Relaxed point defects in BiYO4 (P2/c)

Each is one defect in a periodic cell, named by the atoms that it adds and removes. Nearby atoms may have rearranged, and its site needn't be the most stable one. Unless it was free, the lattice is the bulk crystal's, which may come from another functional.

Y in place of one O atom (Bi12O47Y13, charge -3), loosely relaxed in r2SCAN:
72
Lattice="5.5559 -5.5089 -5.5676 5.5559 5.5089 -5.5676 4.638 0 10.8159" pbc="T T T"
O 9.625 0.078 -8.444
Y 8.287 1.458 -7.097
Bi 10.887 -1.266 -7.031
O 6.7 2.779 -5.88
O 9.534 -0.092 -5.844
O 12.069 0.175 -5.669
O 7.101 -2.671 -5.526
O 9.4 2.588 -5.346
O 6.916 0.073 -4.991
Bi 10.821 1.302 -4.371
Bi 5.495 1.487 -4.381
Bi 5.396 -4.547 -4.323
Y 8.552 -1.442 -4.313
Y 5.537 -1.619 -4.188
Y 8.064 4.059 -4.181
O 9.348 0.331 -3.079
O 6.749 2.456 -3.12
O 12.045 -0.008 -3.033
O 9.493 -2.843 -2.85
O 4.73 0.183 -2.907
O 6.718 5.284 -2.753
O 3.952 -2.52 -2.651
O 6.986 -2.056 -2.676
O 4.022 2.989 -2.521
O 9.119 3.064 -2.472
Y 7.907 -3.977 -1.553
Bi 10.644 -1.252 -1.614
Y 8.001 1.479 -1.413
Y 2.737 1.5 -1.298
Bi 5.158 -1.36 -1.093
O 6.817 3.15 -0.555
O 14.432 -0.224 -0.482
O 11.745 -2.677 -0.346
O 9.204 -0.176 -0.224
O 6.512 -2.791 -0.115
O 1.289 -0.058 -0.073
O 11.856 0.295 -0.132
O 9.101 -2.951 0.037
O 6.523 0.319 0.025
O 4.291 2.697 0.046
O 3.827 0.046 0.095
O 9.094 2.497 0.266
Y 12.987 -1.398 1.129
Bi 10.406 1.178 1.107
Y 7.735 -1.37 1.18
Y 7.835 4.174 1.18
Bi 5.142 1.29 1.384
O 6.564 2.539 2.242
O 11.441 2.639 2.226
O 11.548 -2.926 2.344
O 9.28 -5.198 2.394
O 6.127 -2.784 2.451
O 11.653 -0.039 2.494
O 9.035 0.298 2.457
O 3.809 0.13 2.615
O 8.74 -2.499 2.702
O 6.394 -0.147 2.75
O 8.821 3.21 3.018
Bi 10.221 -1.322 3.637
Bi 10.372 4.318 3.745
Y 7.599 -3.978 3.878
Bi 4.977 -1.22 3.908
Y 7.652 1.46 3.963
O 6.102 -2.536 5.042
O 3.69 -0.166 5.269
O 8.916 -0.112 5.275
O 6.246 0.204 5.416
O 8.725 -2.867 5.484
O 8.657 2.573 5.653
Bi 4.932 1.371 6.547
Y 7.214 -1.473 6.591
O 6.339 -0.176 8.186

Y in place of one O atom (Bi12O47Y13, charge +2, atomic moments summing to 0.9 μB), loosely relaxed in r2SCAN:
72
Lattice="5.5559 -5.5089 -5.5676 5.5559 5.5089 -5.5676 4.638 0 10.8159" pbc="T T T"
O 9.671 0.141 -8.379
Bi 10.943 -1.156 -7.078
Y 8.246 1.444 -6.934
O 6.869 -2.332 -5.809
O 9.601 -0.154 -5.77
O 6.646 2.91 -5.805
O 12.166 0.255 -5.528
O 9.42 2.565 -5.322
O 6.967 0.266 -4.905
Bi 10.784 1.298 -4.36
Bi 5.425 -4.473 -4.256
Y 5.424 -1.489 -4.282
Y 8.495 -1.357 -4.261
Bi 5.55 1.653 -4.295
O 6.809 2.63 -3.072
O 9.413 0.343 -3.027
O 4.68 0.206 -2.932
O 11.982 -0.254 -2.793
O 6.864 -1.82 -2.687
O 6.793 5.369 -2.694
O 9.507 -2.522 -2.63
O 4.015 -2.39 -2.523
O 4.137 2.994 -2.485
O 9.232 3.137 -2.541
Y 8.004 -3.967 -1.502
Bi 10.63 -1.194 -1.539
Y 8.013 1.552 -1.496
Y 2.745 1.461 -1.448
Bi 5.264 -1.331 -1.232
O 11.798 -2.539 -0.525
O 11.494 2.865 -0.528
O 9.217 -0.191 -0.384
O 6.506 3.05 -0.395
O 6.443 -2.678 -0.255
O 14.48 -0.283 -0.312
O 3.916 -0.201 -0.179
O 6.523 0.189 -0.203
O 1.328 0.109 -0.102
O 11.825 0.2 -0.032
O 9.065 -2.952 0.126
O 3.833 2.407 0.271
O 8.935 2.451 0.276
Bi 10.401 1.275 1.033
Y 7.785 -1.452 1.154
Y 13.019 -1.414 1.179
Bi 5.236 1.247 1.219
Y 2.56 -1.367 1.335
Y 7.802 4.132 1.253
O 6.573 2.417 2.204
O 11.573 2.472 2.237
O 11.536 -2.836 2.336
O 9.134 0.174 2.283
O 6.372 -2.989 2.366
O 9.138 -5.248 2.513
O 3.829 0.319 2.489
O 6.395 -0.241 2.581
O 11.755 -0.154 2.737
O 8.787 -2.476 2.879
O 8.958 3.097 3.009
Bi 10.317 -1.341 3.51
Bi 10.309 4.407 3.813
Bi 5.014 -1.13 3.903
Y 7.707 1.375 3.865
Y 7.604 -4.067 3.971
O 9.135 -0.231 4.945
O 3.651 -0.2 5.224
O 6.29 0.106 5.262
O 8.612 -2.953 5.644
O 8.463 2.316 5.771
Y 7.105 -1.572 6.587
Bi 4.898 1.258 6.604
O 6.226 -0.21 8.116

Y in place of one O atom (Bi12O47Y13, charge +4, atomic moments summing to 0.9 μB), loosely relaxed in r2SCAN:
72
Lattice="5.5559 -5.5089 -5.5676 5.5559 5.5089 -5.5676 4.638 0 10.8159" pbc="T T T"
O 9.607 0.13 -8.421
Bi 10.945 -1.199 -7.071
Y 8.213 1.441 -6.92
O 6.871 -2.326 -5.788
O 9.61 -0.141 -5.807
O 6.7 2.977 -5.81
O 12.19 0.191 -5.544
O 9.475 2.599 -5.354
O 6.893 0.32 -5.075
Bi 10.817 1.293 -4.418
Bi 5.347 -4.537 -4.265
Y 5.469 -1.418 -4.253
Y 8.49 -1.298 -4.265
Bi 5.502 1.668 -4.25
O 4.428 0.245 -3.055
O 9.475 0.353 -3.06
O 6.827 2.595 -3.073
O 12.024 -0.281 -2.791
O 6.731 5.407 -2.73
O 9.395 -2.523 -2.6
O 4.173 -2.427 -2.564
O 6.876 -1.136 -2.612
O 4.14 2.993 -2.528
O 9.184 3.129 -2.511
Bi 10.62 -1.209 -1.575
Y 13.121 1.426 -1.623
Y 8.085 -4.094 -1.45
Y 8.001 1.439 -1.506
Y 2.747 1.475 -1.432
Bi 5.291 -1.32 -1.195
O 11.761 -2.543 -0.529
O 6.534 -2.715 -0.366
O 9.209 -0.268 -0.366
O 14.422 -0.285 -0.378
O 6.55 3.013 -0.43
O 3.877 -0.19 -0.227
O 6.493 0.183 -0.062
O 1.286 0.188 -0.026
O 11.802 0.238 -0.04
O 9.11 -3.068 0.229
O 9.015 2.417 0.209
O 3.867 2.461 0.259
Y 12.965 -1.443 1.126
Bi 10.399 1.251 1.099
Y 7.79 -1.476 1.171
Y 7.813 4.06 1.23
Y 2.567 -1.384 1.334
Bi 5.202 1.269 1.259
O 6.523 2.445 2.238
O 11.654 2.448 2.216
O 6.346 -2.971 2.334
O 11.519 -2.935 2.29
O 9.1 0.171 2.32
O 9.133 -5.262 2.455
O 3.827 0.277 2.486
O 6.414 -0.242 2.687
O 11.716 -0.206 2.717
O 8.795 -2.52 2.894
O 9.018 3.035 2.923
Bi 10.268 -1.345 3.548
Bi 10.269 4.362 3.834
Bi 5.031 -1.208 3.901
Y 7.677 1.391 3.89
O 6.106 -2.553 5.032
O 8.995 -0.351 4.975
O 3.724 -0.234 5.253
O 6.295 0.234 5.447
O 8.557 2.438 5.649
O 8.723 -3.006 5.665
Y 7.178 -1.504 6.651
Bi 4.901 1.201 6.672
O 6.164 -0.214 8.169

Y in place of one O atom (Bi12O47Y13, charge +6, atomic moments summing to 0.9 μB), loosely relaxed in r2SCAN:
72
Lattice="5.5559 -5.5089 -5.5676 5.5559 5.5089 -5.5676 4.638 0 10.8159" pbc="T T T"
O 9.442 0.171 -8.499
O 12.133 -0.034 -8.329
Bi 10.961 -1.272 -6.992
Y 8.186 1.483 -6.93
O 9.62 -0.055 -5.897
O 6.946 -2.275 -5.822
O 6.683 3.024 -5.771
O 12.175 0.155 -5.534
O 9.461 2.67 -5.383
O 6.881 0.341 -5.045
Bi 10.824 1.357 -4.469
Y 8.535 -1.226 -4.361
Bi 5.219 -4.747 -4.309
Y 5.544 -1.46 -4.267
Bi 5.514 1.698 -4.207
O 9.523 0.37 -3.099
O 4.618 0.186 -2.956
O 6.841 2.64 -3.047
O 12.071 -0.285 -2.777
O 4.234 -2.462 -2.598
O 9.245 -2.426 -2.559
O 7.01 -1.235 -2.602
O 4.157 3.017 -2.556
O 9.211 3.16 -2.529
Y 13.131 1.406 -1.651
Bi 10.659 -1.164 -1.572
Y 8.064 1.459 -1.516
Y 8.035 -4.125 -1.435
Y 2.7 1.543 -1.373
Bi 5.246 -1.3 -1.192
O 11.696 -2.581 -0.522
O 6.501 -2.709 -0.382
O 14.408 -0.44 -0.444
O 9.234 -0.26 -0.365
O 6.664 2.993 -0.433
O 3.862 -0.129 -0.192
O 6.504 0.166 -0.107
O 11.829 0.248 -0.027
O 1.263 0.302 0.062
O 9.062 -3.082 0.22
O 9.065 2.422 0.218
O 4.009 2.573 0.204
Y 12.905 -1.495 1.115
Bi 10.413 1.232 1.133
Y 7.788 -1.477 1.162
Bi 5.197 1.215 1.217
Y 7.82 4.042 1.247
Y 2.567 -1.34 1.358
O 11.597 2.529 2.247
O 6.365 -2.976 2.324
O 11.494 -2.942 2.299
O 9.069 0.166 2.332
O 6.333 2.512 2.301
O 9.185 -5.298 2.44
O 3.781 0.355 2.497
O 6.375 -0.232 2.656
O 11.673 -0.185 2.713
O 8.788 -2.539 2.883
O 8.955 2.982 2.944
Bi 10.237 -1.348 3.544
Bi 10.292 4.283 3.734
Bi 5.052 -1.216 3.937
Y 7.642 1.372 3.89
O 6.188 -2.548 5.024
O 8.953 -0.453 5.021
O 3.719 -0.236 5.251
O 6.29 0.211 5.469
O 8.901 -3.116 5.668
O 8.48 2.299 5.726
Bi 4.888 1.22 6.64
Y 7.228 -1.491 6.653
O 6.254 -0.222 8.243

Y in place of one Bi atom (Bi11O48Y13, charge -2), loosely relaxed in r2SCAN:
72
Lattice="5.5559 -5.5089 -5.5676 5.5559 5.5089 -5.5676 4.638 0 10.8159" pbc="T T T"
O 9.64 0.152 -8.409
Bi 10.887 -1.147 -7.123
Y 8.236 1.356 -6.982
O 6.891 2.97 -5.998
O 6.966 -2.53 -5.913
O 9.563 -0.315 -5.695
O 12.138 0.281 -5.585
O 6.84 0.179 -5.401
O 9.389 2.379 -5.276
Bi 10.742 1.176 -4.32
Y 8.103 4.069 -4.325
Y 5.479 -4.197 -4.203
Y 8.129 -1.475 -4.192
Bi 5.48 1.233 -4.202
O 6.768 2.506 -3.249
O 6.739 -2.838 -3.059
O 4.121 0.177 -3.005
O 9.378 0.287 -2.99
O 11.958 -0.253 -2.861
O 6.725 -0.143 -2.701
O 6.782 5.289 -2.733
O 9.247 3.102 -2.554
O 3.994 -2.532 -2.496
O 9.358 -2.43 -2.526
O 4.073 2.967 -2.411
Y 7.95 -4.012 -1.554
Bi 5.398 -1.33 -1.619
Bi 10.606 -1.151 -1.549
Y 7.951 1.504 -1.516
Y 2.723 1.357 -1.426
O 11.907 -2.407 -0.603
O 6.549 3.073 -0.491
O 6.577 -2.471 -0.405
O 14.369 -0.221 -0.429
O 4.082 -0.331 -0.278
O 9.192 -0.256 -0.305
O 11.765 0.269 -0.088
O 1.32 0.153 0.002
O 6.65 0.283 0.013
O 9.155 -3.057 0.161
O 9.117 2.456 0.197
O 3.784 2.331 0.359
Y 7.8 -1.447 1.205
Y 13.053 -1.44 1.166
Bi 5.23 1.176 1.209
Bi 10.369 1.175 1.201
Y 7.8 4.061 1.205
O 11.815 2.331 2.049
O 11.766 -3.13 2.115
O 6.443 -3.057 2.247
O 6.482 2.456 2.211
O 9.019 -5.229 2.428
O 8.952 0.281 2.399
O 3.835 0.269 2.497
O 6.405 -0.256 2.711
O 11.516 -0.33 2.684
O 9.022 -2.473 2.813
O 9.05 3.072 2.901
Y 7.647 1.504 3.923
Y 7.649 -4.011 3.961
Bi 10.199 -1.33 4.025
Bi 4.993 -1.151 3.956
Bi 10.267 4.362 3.962
O 6.24 -2.432 4.936
O 8.871 -0.144 5.108
O 3.638 -0.254 5.267
O 6.221 0.287 5.4
O 8.861 -2.838 5.466
O 8.833 2.507 5.655
Y 7.47 -1.475 6.601
Bi 4.857 1.176 6.729
O 6.036 -0.316 8.101

Y in place of one Bi atom (Bi11O48Y13, charge -1, atomic moments summing to 0.9 μB), loosely relaxed in r2SCAN:
72
Lattice="5.5559 -5.5089 -5.5676 5.5559 5.5089 -5.5676 4.638 0 10.8159" pbc="T T T"
O 9.638 0.15 -8.405
Bi 10.89 -1.154 -7.116
Y 8.243 1.357 -6.981
O 6.892 2.968 -6
O 6.926 -2.53 -5.89
O 9.558 -0.316 -5.697
O 12.133 0.279 -5.586
O 6.839 0.179 -5.409
O 9.396 2.385 -5.287
Bi 10.737 1.174 -4.321
Y 8.099 4.065 -4.318
Y 5.481 -4.241 -4.205
Y 8.145 -1.456 -4.192
Bi 5.48 1.24 -4.202
O 6.773 2.5 -3.247
O 6.736 -2.854 -3.065
O 4.123 0.177 -2.997
O 9.379 0.284 -2.99
O 11.954 -0.253 -2.862
O 6.728 -0.15 -2.71
O 6.782 5.285 -2.728
O 9.26 3.093 -2.561
O 4.034 -2.531 -2.519
O 9.348 -2.436 -2.522
O 4.072 2.967 -2.41
Bi 5.387 -1.279 -1.594
Y 7.966 -4.034 -1.539
Bi 10.603 -1.155 -1.549
Y 7.954 1.504 -1.515
Y 2.717 1.357 -1.428
O 11.894 -2.416 -0.597
O 6.55 3.067 -0.487
O 6.571 -2.472 -0.43
O 14.37 -0.226 -0.434
O 4.067 -0.317 -0.263
O 9.194 -0.254 -0.301
O 11.769 0.266 -0.09
O 1.323 0.149 -0.004
O 6.642 0.284 0.013
O 9.15 -3.055 0.18
O 9.129 2.464 0.191
O 3.777 2.341 0.356
Y 7.799 -1.437 1.205
Y 13.057 -1.444 1.159
Bi 5.224 1.179 1.218
Bi 10.374 1.178 1.191
Y 7.799 4.062 1.204
O 11.759 -3.124 2.126
O 11.82 2.342 2.052
O 6.448 -3.055 2.229
O 6.469 2.465 2.218
O 9.024 -5.231 2.43
O 8.96 0.281 2.401
O 3.83 0.266 2.499
O 6.402 -0.253 2.707
O 11.532 -0.316 2.67
O 9.029 -2.474 2.841
O 9.049 3.066 2.895
Y 7.631 -4.035 3.946
Y 7.643 1.504 3.922
Bi 10.213 -1.277 4.001
Bi 4.995 -1.154 3.957
Bi 10.265 4.356 3.955
O 6.25 -2.437 4.931
O 8.868 -0.152 5.118
O 3.643 -0.254 5.269
O 6.221 0.285 5.399
O 8.861 -2.854 5.473
O 8.829 2.5 5.652
Y 7.454 -1.455 6.6
Bi 4.862 1.174 6.73
O 6.04 -0.317 8.102

Bi in place of one O atom (Bi13O47Y12, charge +1), loosely relaxed in r2SCAN:
72
Lattice="5.5559 -5.5089 -5.5676 5.5559 5.5089 -5.5676 4.638 0 10.8159" pbc="T T T"
O 9.605 0.029 -8.598
O 12.183 -0.016 -8.036
Bi 10.77 -1.359 -7.132
Y 8.232 1.428 -7.054
O 7.089 -2.33 -6.061
O 6.996 3.139 -6.015
O 9.66 -0.121 -5.83
O 6.812 0.339 -5.528
O 9.221 2.765 -5.458
Y 8.145 -1.318 -4.343
Y 7.974 4.217 -4.249
Bi 5.406 1.16 -4.099
Bi 10.172 1.568 -4.066
Bi 5.377 -4.158 -3.97
O 6.929 -2.936 -3.403
O 6.637 2.614 -3.172
O 3.915 0.171 -2.955
O 12.053 -0.37 -2.929
O 9.51 -2.424 -2.765
O 6.586 -0.127 -2.849
O 9.175 0.179 -2.778
O 4.184 -2.821 -2.671
O 4 2.869 -2.553
O 9.309 3.015 -2.641
Y 8.176 -3.857 -1.909
Bi 10.645 -1.126 -1.623
Y 7.799 1.425 -1.489
Bi 5.232 -1.316 -1.41
Y 2.646 1.42 -1.359
O 11.733 -2.557 -0.607
O 14.242 -0.318 -0.553
O 6.775 -2.706 -0.473
O 6.692 3.233 -0.476
O 9.28 -0.412 -0.197
O 11.808 0.244 -0.201
O 3.851 -0.033 -0.055
O 6.589 0.261 0.033
O 9.198 2.305 0.104
O 4.038 2.638 0.132
O 9.049 -3.262 0.226
O 1.07 0.285 0.242
Bi 7.287 -4.514 0.753
Y 13.01 -1.522 1.024
Bi 10.446 1.067 1.164
Bi 5.134 1.225 1.179
Y 7.837 -1.345 1.266
Y 7.949 3.69 1.294
O 11.739 2.377 2.043
O 11.803 -3.104 2.104
O 8.876 -5.203 2.232
O 6.736 -3.097 2.217
O 6.543 2.279 2.217
O 11.602 -0.303 2.53
O 3.874 0.215 2.546
O 9.032 0.251 2.479
O 6.402 -0.341 2.745
O 9.138 -2.475 2.846
O 9.085 2.897 2.931
Bi 10.272 -1.178 3.933
Y 7.718 -4.026 4.017
Bi 5.021 -1.193 4.017
Y 7.635 1.375 3.973
Bi 10.18 4.239 4.028
O 6.319 -2.483 4.917
O 3.567 -0.372 5.228
O 8.866 -0.278 5.19
O 8.963 -2.99 5.523
O 6.212 0.165 5.456
O 8.897 2.463 5.586
Y 7.495 -1.533 6.665
Bi 4.973 1.158 6.785
O 5.9 -0.269 8.229

Bi in place of one O atom (Bi13O47Y12, charge +3), loosely relaxed in r2SCAN:
72
Lattice="5.5559 -5.5089 -5.5676 5.5559 5.5089 -5.5676 4.638 0 10.8159" pbc="T T T"
O 9.594 0.158 -8.563
O 12.183 -0.082 -8.08
Bi 10.791 -1.316 -7.065
Y 8.271 1.452 -7.01
O 7.05 -2.346 -6.047
O 7.115 3.157 -6.038
O 9.698 -0.113 -5.762
O 6.822 0.31 -5.448
Y 8.155 -1.369 -4.312
Y 8.006 4.179 -4.236
Bi 5.404 1.157 -4.056
Bi 5.412 -4.172 -4.027
Bi 10.157 1.584 -3.944
O 6.941 -2.988 -3.402
O 6.836 2.426 -3.238
O 11.996 -0.316 -2.952
O 3.925 0.167 -2.918
O 9.571 -2.477 -2.758
O 6.508 -0.259 -2.674
O 9.114 0.12 -2.746
O 4.237 -2.647 -2.599
O 4.135 2.89 -2.571
O 9.302 3.026 -2.577
Y 8.197 -3.91 -1.922
Bi 10.627 -1.116 -1.6
Y 2.641 1.43 -1.354
Y 7.827 1.389 -1.417
Bi 5.212 -1.305 -1.342
O 6.745 -2.517 -0.563
O 11.745 -2.501 -0.568
O 14.313 -0.263 -0.55
O 6.623 3.133 -0.422
O 3.932 -0.094 -0.195
O 11.816 0.268 -0.198
O 9.288 -0.376 -0.148
O 6.531 0.187 0.045
O 3.885 -2.669 0.081
O 9.249 2.325 0.137
O 8.975 -3.22 0.196
O 3.971 2.584 0.167
O 1.143 0.262 0.253
Bi 7.263 -4.505 0.737
Y 13.07 -1.45 1.024
Bi 10.476 1.071 1.212
Bi 5.174 1.276 1.212
Y 7.83 -1.309 1.296
Y 7.985 3.707 1.288
O 12.003 -3.111 2.054
O 11.785 2.387 2.073
O 8.803 -5.181 2.152
O 6.717 -3.068 2.189
O 6.62 2.285 2.223
O 3.846 0.217 2.425
O 9.049 0.234 2.54
O 11.631 -0.283 2.574
O 9.292 -2.562 2.793
O 6.375 -0.286 2.795
O 9.108 2.912 2.944
Y 7.698 -4.018 4.022
Bi 10.274 -1.139 3.96
Y 7.618 1.405 4.03
Bi 4.988 -1.141 4.075
Bi 10.22 4.198 4.074
O 6.358 -2.411 4.895
O 3.345 -0.377 5.063
O 8.843 -0.257 5.216
O 6.042 0.231 5.525
O 8.911 -2.975 5.579
O 8.991 2.517 5.581
Y 7.43 -1.473 6.686
Bi 4.922 1.347 6.915
O 5.824 -0.183 8.276

Bi in place of one O atom (Bi13O47Y12, charge +5), loosely relaxed in r2SCAN:
72
Lattice="5.5559 -5.5089 -5.5676 5.5559 5.5089 -5.5676 4.638 0 10.8159" pbc="T T T"
O 9.664 0.136 -8.548
O 12.271 -0.069 -8.055
Bi 10.855 -1.326 -7.141
Y 8.309 1.408 -7.002
O 6.97 -2.404 -6.048
O 7.165 3.104 -5.971
O 9.87 -0.071 -5.678
O 6.901 0.314 -5.454
O 9.433 2.622 -5.304
Y 8.15 -1.393 -4.405
Y 8.028 4.154 -4.175
Bi 5.422 -4.201 -4.084
Bi 5.46 1.128 -4.122
Bi 10.168 1.471 -3.848
O 6.883 -2.95 -3.422
O 6.61 2.573 -3.093
O 11.694 -0.087 -3.025
O 3.992 0.199 -2.908
O 9 0.203 -2.859
O 9.549 -2.382 -2.792
O 6.586 -0.229 -2.728
O 4.207 -2.618 -2.515
O 9.36 2.975 -2.549
O 3.904 3.017 -2.427
Y 8.198 -3.838 -2
Bi 10.627 -1.156 -1.544
Bi 5.278 -1.229 -1.436
Y 2.62 1.392 -1.374
Y 7.804 1.461 -1.391
O 6.76 -2.483 -0.609
O 11.799 -2.521 -0.601
O 14.342 -0.239 -0.536
O 6.658 3.219 -0.39
O 9.241 -0.327 -0.243
O 3.933 -0.236 -0.182
O 11.811 0.227 -0.193
O 6.528 0.218 0.002
O 9.001 -3.206 0.174
O 9.228 2.324 0.167
O 3.941 2.47 0.194
O 1.189 0.22 0.264
Bi 7.3 -4.488 0.603
Y 13.043 -1.476 1.059
Y 7.845 -1.303 1.24
Bi 10.507 1.102 1.209
Bi 5.204 1.246 1.232
Y 8.023 3.707 1.311
O 8.696 -5.148 2.144
O 6.523 -3.102 2.064
O 11.805 -3.111 2.073
O 11.814 2.384 2.096
O 6.591 2.339 2.25
O 3.882 0.201 2.48
O 9.066 0.245 2.478
O 11.644 -0.285 2.582
O 6.42 -0.278 2.742
O 9.064 -2.501 2.837
O 9.118 2.935 2.984
Bi 10.252 -1.182 3.892
Y 7.693 -4.013 4.003
Bi 5.059 -1.14 4.04
Y 7.679 1.405 4.007
Bi 10.255 4.158 4.149
O 6.339 -2.457 4.902
O 3.574 -0.326 5.225
O 8.923 -0.241 5.218
O 6.201 0.202 5.48
O 8.865 -2.998 5.614
O 9.024 2.546 5.619
Y 7.469 -1.489 6.696
Bi 4.912 1.165 6.808
O 5.79 -0.253 8.25

Bi in place of one O atom (Bi13O47Y12, charge -1), loosely relaxed in r2SCAN:
72
Lattice="5.5559 -5.5089 -5.5676 5.5559 5.5089 -5.5676 4.638 0 10.8159" pbc="T T T"
O 9.621 0.022 -8.609
O 12.121 0.137 -7.847
Y 8.252 1.389 -7.034
O 7.159 -2.392 -6.068
O 9.706 -0.162 -5.85
O 6.716 2.905 -5.763
O 6.843 0.236 -5.576
O 9.168 2.675 -5.423
Bi 12.226 0.718 -5.274
Y 8.242 -1.305 -4.41
Y 7.954 4.212 -4.282
Bi 5.475 1.202 -4.224
Bi 5.417 -4.153 -3.934
Bi 10.144 1.79 -3.788
O 6.915 -2.81 -3.376
O 4.051 0.168 -3
O 6.415 2.755 -3.016
O 9.637 -2.348 -2.885
O 12.044 -0.373 -2.895
O 6.711 0.041 -2.936
O 4.156 -2.823 -2.7
O 9.198 0.195 -2.738
O 9.019 3.046 -2.607
O 3.796 2.931 -2.51
Y 8.3 -3.678 -1.898
Bi 5.279 -1.235 -1.569
Bi 5.201 4.036 -1.606
Bi 10.614 -1.103 -1.528
Y 2.673 1.326 -1.398
Y 7.812 1.488 -1.394
O 11.963 -2.464 -0.768
O 6.731 -2.801 -0.533
O 14.3 -0.392 -0.504
O 6.805 3.427 -0.426
O 9.187 -0.147 -0.213
O 11.756 0.258 -0.167
O 9.413 -2.689 -0.09
O 3.892 -0.156 -0.099
O 6.577 0.22 -0.055
O 4.177 2.521 0.07
O 9.285 2.514 0.172
O 1.115 0.281 0.29
Y 12.995 -1.522 1.012
Bi 10.255 -4.118 1.164
Y 7.8 -1.436 1.197
Bi 5.154 1.058 1.231
Bi 10.372 1.078 1.24
Y 7.928 3.761 1.508
O 7.013 -3.379 1.965
O 11.767 2.331 2.045
O 11.768 -3.196 2.085
O 6.631 2.158 2.15
O 11.557 -0.34 2.526
O 8.971 0.128 2.489
O 3.659 0.303 2.464
O 6.206 -0.465 2.573
O 9.19 -2.597 2.731
O 9.152 2.787 2.997
Y 7.739 -4.14 3.942
Bi 10.279 -1.304 3.938
Y 7.597 1.287 3.99
Bi 10.253 4.255 3.988
Bi 4.937 -1.199 4.236
O 6.552 -2.455 4.777
O 8.882 -0.336 5.155
O 9.075 -3.03 5.457
O 3.197 0.266 5.511
O 6.094 0.244 5.603
O 8.712 2.329 5.661
Y 7.478 -1.535 6.635
O 3.69 0.089 8.051
O 6.306 -0.548 8.482

Bi in place of one O atom (Bi13O47Y12, charge -3), loosely relaxed in r2SCAN:
72
Lattice="5.5559 -5.5089 -5.5676 5.5559 5.5089 -5.5676 4.638 0 10.8159" pbc="T T T"
O 9.538 0.061 -8.626
Y 8.209 1.46 -6.949
O 7.235 -2.283 -6.12
O 6.801 2.995 -5.798
O 9.471 0.172 -5.555
O 6.625 0.288 -5.526
O 9.242 2.915 -5.483
Bi 12.257 0.662 -5.259
Y 8.174 -1.181 -4.34
Bi 5.389 1.302 -4.027
Bi 5.417 -4.165 -3.887
Bi 10.102 1.789 -3.922
O 6.839 -2.703 -3.369
O 6.525 2.811 -3.072
O 4.023 0.028 -3.042
O 9.585 -2.288 -2.87
O 12.07 -0.416 -2.91
O 6.709 0.111 -2.851
O 4.12 -2.831 -2.673
O 9.268 0.249 -2.687
O 3.974 2.652 -2.645
O 9.033 3.053 -2.65
O 6.671 -5.279 -2.481
Y 8.265 -3.67 -1.945
Bi 5.241 -1.292 -1.526
Bi 10.636 -1.11 -1.526
Bi 5.183 3.998 -1.503
Y 2.634 1.351 -1.423
Y 7.863 1.494 -1.371
O 11.964 -2.476 -0.733
O 6.708 -2.86 -0.528
O 14.291 -0.448 -0.528
O 6.888 3.199 -0.34
O 9.217 -0.196 -0.179
O 11.793 0.216 -0.154
O 9.396 -2.735 -0.104
O 3.889 -0.038 -0.143
O 6.621 0.195 -0.013
O 4.093 2.589 0.148
O 1.086 0.339 0.222
O 9.377 2.481 0.177
Y 13.044 -1.573 1.043
Bi 10.243 -4.15 1.148
Y 7.825 -1.47 1.208
Bi 5.18 1.099 1.183
Y 2.376 -1.198 1.312
Bi 10.417 1.041 1.252
Y 7.95 3.689 1.481
O 7.149 -3.49 1.906
O 11.764 -3.213 2.044
O 11.75 2.343 2.067
O 6.576 2.164 2.235
O 8.975 0.127 2.476
O 3.75 0.338 2.466
O 6.246 -0.528 2.562
O 11.562 -0.349 2.562
O 9.217 -2.602 2.76
O 9.169 2.75 2.982
Y 7.764 -4.179 3.937
Bi 10.241 -1.264 3.986
Y 7.595 1.253 3.998
Bi 10.257 4.244 3.956
Bi 4.954 -1.243 4.183
O 6.53 -2.544 4.748
O 8.689 -0.437 5.063
O 9.088 -3.062 5.474
O 3.198 0.213 5.458
O 6.076 0.224 5.585
O 8.773 2.32 5.571
Y 7.463 -1.585 6.612
O 3.665 0.062 8.021
O 6.258 -0.502 8.41

Bi in place of one O atom (Bi13O47Y12, charge +2, atomic moments summing to 0.9 μB), loosely relaxed in r2SCAN:
72
Lattice="5.5559 -5.5089 -5.5676 5.5559 5.5089 -5.5676 4.638 0 10.8159" pbc="T T T"
O 9.595 0.079 -8.589
O 12.184 -0.05 -8.06
Bi 10.776 -1.355 -7.122
Y 8.245 1.426 -7.035
O 7.072 -2.343 -6.063
O 7.025 3.132 -6.025
O 9.685 -0.134 -5.808
O 6.837 0.325 -5.483
O 9.272 2.77 -5.462
Y 8.155 -1.355 -4.343
Y 7.974 4.186 -4.248
Bi 5.404 1.144 -4.096
Bi 5.396 -4.176 -3.994
Bi 10.155 1.56 -4.028
O 6.938 -2.97 -3.411
O 6.678 2.546 -3.18
O 12.027 -0.352 -2.944
O 3.922 0.161 -2.937
O 9.529 -2.449 -2.766
O 6.549 -0.201 -2.78
O 9.128 0.155 -2.786
O 4.215 -2.751 -2.631
O 4.014 2.884 -2.559
O 9.297 3.013 -2.617
Y 8.181 -3.879 -1.913
Bi 10.633 -1.125 -1.62
Y 7.811 1.409 -1.46
Bi 5.226 -1.303 -1.397
Y 2.628 1.416 -1.375
O 11.73 -2.545 -0.605
O 14.268 -0.298 -0.551
O 6.749 -2.613 -0.52
O 6.679 3.211 -0.467
O 9.277 -0.386 -0.197
O 11.808 0.245 -0.204
O 3.888 -0.088 -0.126
O 6.558 0.226 0.02
O 9.209 2.316 0.116
O 4.009 2.589 0.137
O 9.007 -3.232 0.213
O 1.104 0.271 0.234
Bi 7.263 -4.501 0.752
Y 13.019 -1.505 1.02
Bi 10.459 1.076 1.176
Bi 5.148 1.225 1.191
Y 7.843 -1.33 1.273
Y 7.958 3.701 1.292
O 11.776 2.372 2.046
O 11.822 -3.106 2.082
O 8.834 -5.182 2.194
O 6.721 -3.076 2.202
O 6.567 2.281 2.21
O 11.611 -0.294 2.546
O 3.846 0.206 2.489
O 9.039 0.253 2.488
O 6.384 -0.315 2.742
O 9.15 -2.487 2.848
O 9.097 2.903 2.927
Bi 10.273 -1.171 3.93
Y 7.713 -4.021 4.013
Bi 5.015 -1.186 4.019
Y 7.639 1.387 3.982
Bi 10.191 4.224 4.042
O 6.322 -2.47 4.909
O 3.544 -0.34 5.193
O 8.874 -0.27 5.197
O 6.191 0.179 5.459
O 8.936 -2.994 5.556
O 8.921 2.476 5.587
Y 7.474 -1.516 6.666
Bi 4.947 1.189 6.779
O 5.86 -0.253 8.22
